Relaxed surfaces of W2Ac2La4O13CuCl5 (P-1)

Miller indices refer to the conventional cell with roughly a = 9.4 Å, b = 9.5 Å, c = 10.9 Å, alpha = 90.0°, beta = 90.1°, gamma = 119.8°. A slab's termination, or an adsorbate's site, needn't be the most stable one. Unless it was free, the lattice is the bulk crystal's, which may come from another functional.

A (100) slab (8 Ac, 20 Cl, 4 Cu, 16 La, 52 O and 8 W atoms), relaxed in r2SCAN+rVV10:
108
Lattice="9.5902 0 0 0.0092 10.8542 0 0 0 31.5396" pbc="T T F"
Cl 2.509 6.738 7.735
Cl 2.471 1.376 7.777
Cl 8.506 6.027 8.513
Cl 8.483 1.951 8.622
Cu 9.514 3.977 8.638
La 3.604 9.519 8.683
La 3.407 4.041 8.775
O 5.446 0.067 9.095
O 5.363 2.603 9.139
O 5.403 5.501 9.104
O 5.488 8.071 9.053
Cl 0.611 9.493 9.265
O 1.38 4.045 9.832
La 7.166 9.523 10.221
La 7.065 4.04 10.268
W 4.911 6.795 10.336
W 4.887 1.337 10.425
O 3.386 8.032 10.498
O 3.377 0.085 10.579
O 3.409 5.604 10.644
O 3.422 2.559 10.746
Ac 1.072 6.591 10.653
Ac 1.122 1.523 10.759
O 5.816 8.023 11.549
O 5.836 0.09 11.574
O 5.842 2.542 11.619
O 5.796 5.589 11.606
O 8.658 5.279 11.827
O 8.635 8.266 11.77
O 8.65 10.747 11.816
O 8.667 2.816 11.886
Ac 3.735 9.321 12.633
Ac 3.744 4.243 12.665
O 1.42 8.242 12.675
O 1.429 5.299 12.814
O 1.464 10.723 12.774
O 1.468 2.845 12.926
W 0.02 9.508 12.95
W 9.574 4.049 13.064
La 7.345 6.801 13.129
La 7.232 1.32 13.223
O 3.608 6.791 13.742
Cl 4.092 1.338 13.887
Cl 6.24 4.059 14.316
O 9.098 8.27 14.349
Cl 6.267 9.463 14.266
O 9.05 5.303 14.406
O 9.082 10.727 14.385
O 9.039 2.828 14.454
La 1.424 6.802 14.843
La 1.272 1.339 15.006
Cu 4.845 6.778 15.075
Cl 2.645 9.506 15.406
Cl 2.79 4.054 15.503
Cl 6.825 6.785 16.037
Cl 6.97 1.333 16.133
Cu 4.77 4.061 16.464
La 8.343 9.499 16.534
La 8.191 4.037 16.697
O 0.565 5.535 17.134
O 0.576 8.011 17.086
O 0.533 0.111 17.155
O 0.517 2.569 17.191
Cl 3.375 6.78 17.224
Cl 3.348 1.376 17.273
Cl 5.523 9.5 17.653
O 6.007 4.048 17.798
La 2.383 9.518 18.317
La 2.27 4.037 18.411
W 0.041 6.789 18.476
W 0.005 1.33 18.59
O 8.147 7.993 18.614
O 8.186 5.539 18.725
O 8.151 0.116 18.765
Ac 5.88 1.518 18.906
O 8.195 2.597 18.865
Ac 5.871 6.596 18.874
O 0.965 0.092 19.723
O 0.957 5.56 19.713
O 0.948 8.023 19.653
O 0.98 2.572 19.769
O 3.818 5.25 19.934
O 3.773 8.297 19.921
O 3.799 2.816 19.991
O 3.779 10.749 19.966
O 6.193 8.28 20.794
Ac 8.493 9.316 20.78
Ac 8.543 4.247 20.887
O 6.206 5.235 20.896
O 6.229 2.807 21.042
O 6.238 10.754 20.96
W 4.728 9.501 21.115
W 4.703 4.044 21.204
La 2.449 1.316 21.318
La 2.549 6.799 21.272
O 8.235 6.793 21.708
Cl 9.004 1.346 22.275
O 4.212 5.337 22.436
O 4.252 8.236 22.4
O 4.169 10.772 22.445
O 4.127 2.768 22.487
La 6.208 6.798 22.764
La 6.011 1.32 22.856
Cu 0.101 6.861 22.901
Cl 1.131 8.887 22.918
Cl 1.108 4.812 23.027
Cl 7.106 4.101 23.804
Cl 7.144 9.463 23.763

A (010) slab (8 Ac, 20 Cl, 4 Cu, 16 La, 52 O and 8 W atoms), relaxed in r2SCAN+rVV10:
108
Lattice="9.4514 0 0 0.0136 10.8542 0 0 0 31.6263" pbc="T T F"
Cl 7.357 6.812 7.312
Cl 7.008 1.348 7.653
Cu 9.339 6.785 8.169
La 5.93 4.015 8.61
La 5.969 9.555 8.595
O 4.131 0.066 8.948
O 4.133 2.628 8.914
O 4.194 5.543 8.903
O 4.192 8.057 8.937
Cl 1.233 1.351 9.122
Cl 8.676 4.038 9.361
Cl 8.726 9.518 9.403
O 1.107 6.741 9.524
Ac 2.174 4.259 9.97
Ac 2.228 9.349 10.094
W 4.585 1.357 10.244
W 4.722 6.794 10.244
O 6.133 0.115 10.53
O 6.105 2.58 10.542
O 6.19 5.556 10.498
O 6.225 8.036 10.479
La 8.335 1.364 10.922
La 8.52 6.781 10.965
O 3.664 2.618 11.378
O 3.767 5.558 11.397
O 3.717 0.133 11.454
O 3.848 7.999 11.485
O 0.734 2.85 11.869
O 0.808 5.277 11.933
O 0.832 10.72 11.916
O 0.881 8.248 11.981
La 5.716 9.528 12.43
La 5.489 4.039 12.483
O 7.84 2.821 12.836
O 7.926 8.28 12.827
O 7.903 10.745 12.814
O 7.887 5.31 12.862
W 9.29 4.039 13.07
W 9.384 9.52 13.083
Ac 2.367 1.504 13.228
Ac 2.397 6.611 13.277
Cl 5.337 1.346 13.839
O 3.431 4.099 13.758
Cl 5.364 6.801 13.949
Cl 3.296 9.494 14.228
O 0.392 2.828 14.465
O 0.449 5.274 14.484
O 0.446 8.277 14.505
O 0.409 10.741 14.488
La 8.149 6.805 15.028
La 8.013 1.327 15.067
Cl 6.603 4.072 15.353
Cl 6.656 9.468 15.371
Cu 3.987 4.082 15.489
Cu 5.214 6.768 16.138
Cl 2.546 1.382 16.256
Cl 2.598 6.778 16.273
La 1.052 4.045 16.599
La 1.188 9.523 16.56
O 8.792 0.109 17.138
O 8.755 2.573 17.121
O 8.752 5.576 17.143
O 8.809 8.022 17.161
Cl 5.905 1.357 17.398
Cl 3.837 4.049 17.678
Cl 3.864 9.504 17.787
O 5.77 6.751 17.868
Ac 6.804 4.239 18.349
Ac 6.834 9.346 18.399
W 9.268 1.331 18.543
W 9.362 6.811 18.557
O 1.298 0.105 18.813
O 1.275 2.57 18.799
O 1.314 5.54 18.764
O 1.362 8.029 18.791
La 3.712 6.811 19.143
La 3.485 1.322 19.196
O 8.32 2.602 19.645
O 8.369 0.13 19.71
O 8.393 5.573 19.694
O 8.467 8 19.757
O 5.353 2.851 20.142
O 5.434 5.292 20.229
O 5.537 8.232 20.249
O 5.484 10.717 20.172
La 0.681 4.069 20.661
La 0.866 9.486 20.705
O 2.976 2.815 21.148
O 3.011 5.294 21.128
O 3.096 8.27 21.084
O 3.068 10.736 21.096
W 4.479 4.056 21.382
W 4.616 9.493 21.382
Ac 6.973 1.501 21.533
Ac 7.028 6.591 21.656
O 8.094 4.109 22.102
Cl 0.475 1.333 22.223
Cl 0.525 6.812 22.266
Cl 7.968 9.499 22.504
O 5.009 2.793 22.689
O 5.008 5.307 22.723
O 5.068 8.222 22.712
O 5.07 10.784 22.679
La 3.232 1.295 23.031
La 3.271 6.835 23.016
Cu 9.314 4.065 23.457
Cl 2.193 9.502 23.973
Cl 1.844 4.038 24.314

A (1-10) slab (8 Ac, 20 Cl, 4 Cu, 16 La, 52 O and 8 W atoms), relaxed in r2SCAN+rVV10:
108
Lattice="9.4593 0 0 -0.0042 10.8542 0 0 0 32.2692" pbc="T T F"
Cl 2.288 9.501 7.993
O 2.702 4.064 8.245
Cu 0.92 4.065 8.338
Ac 3.335 1.579 8.794
Ac 3.322 6.549 8.77
Cl 8.296 4.067 8.923
O 5.177 8.195 9.316
O 5.189 10.793 9.313
O 5.334 2.813 9.431
O 5.32 5.328 9.429
Cl 8.048 9.502 9.418
Cl 0.555 1.355 9.771
Cl 0.555 6.787 9.783
La 6.989 1.317 10.526
La 6.965 6.829 10.496
W 4.661 9.504 10.553
W 4.762 4.065 10.732
O 3.136 8.259 10.837
O 3.229 2.834 10.944
O 3.207 5.293 10.921
O 3.15 10.739 10.85
La 0.982 9.512 11.136
La 0.971 4.05 11.335
O 5.574 8.272 11.803
O 5.581 10.724 11.801
O 5.651 2.837 11.906
O 5.626 5.316 11.911
O 8.435 0.118 12.198
O 8.487 2.589 12.2
O 8.464 5.534 12.165
O 8.406 8.022 12.168
La 3.553 6.837 12.695
La 3.571 1.299 12.792
O 1.39 0.102 13.066
O 1.434 2.57 13.112
O 1.4 5.573 13.14
O 1.349 8.026 13.1
W 9.343 6.802 13.309
W 9.409 1.329 13.356
La 7.002 9.53 13.496
La 7.073 4.026 13.699
Cl 4.019 4.066 14.183
Cl 3.97 9.467 14.156
Cl 5.951 1.334 14.533
Cl 5.835 6.798 14.604
O 8.839 0.12 14.719
O 8.912 2.597 14.721
O 8.813 5.558 14.687
O 8.73 7.99 14.683
Ac 1.306 4.227 15.425
Ac 1.246 9.33 15.452
Cl 2.535 1.339 15.755
Cu 3.972 6.779 15.78
O 2.175 6.775 16.082
O 7.001 4.059 16.188
Cu 5.204 4.056 16.489
Cl 6.641 9.495 16.514
Ac 7.929 1.504 16.817
Ac 7.87 6.607 16.844
O 0.264 8.237 17.549
O 0.336 10.714 17.55
O 0.446 2.844 17.586
O 0.362 5.276 17.582
Cl 3.341 4.036 17.665
Cl 3.225 9.5 17.736
Cl 5.206 1.367 18.113
Cl 5.157 6.768 18.086
La 2.103 6.808 18.57
La 2.174 1.304 18.773
W 9.226 9.506 18.913
W 9.292 4.032 18.96
O 7.776 5.261 19.129
O 7.826 2.809 19.169
O 7.741 8.265 19.157
O 7.785 10.732 19.203
La 5.605 9.536 19.477
La 5.623 3.998 19.575
O 0.77 2.813 20.101
O 0.712 5.3 20.104
O 0.689 8.245 20.07
O 0.74 10.716 20.071
O 3.55 5.518 20.358
O 3.524 7.997 20.363
O 3.595 0.11 20.468
O 3.602 2.562 20.466
La 8.205 6.784 20.935
La 8.193 1.322 21.133
O 5.969 5.542 21.348
O 5.946 8 21.325
O 6.026 0.095 21.419
O 6.04 2.575 21.433
W 4.414 6.769 21.537
W 4.515 1.331 21.716
La 2.186 9.517 21.744
La 2.211 4.005 21.773
Cl 8.621 4.048 22.486
Cl 8.621 9.48 22.499
O 3.855 5.506 22.841
O 3.842 8.021 22.838
Cl 1.128 1.332 22.851
O 3.987 0.041 22.956
O 3.999 2.64 22.953
Cl 0.879 6.767 23.346
Ac 5.854 4.285 23.499
Ac 5.841 9.255 23.475
Cu 8.255 6.769 23.931
O 6.474 6.77 24.024
Cl 6.887 1.333 24.276
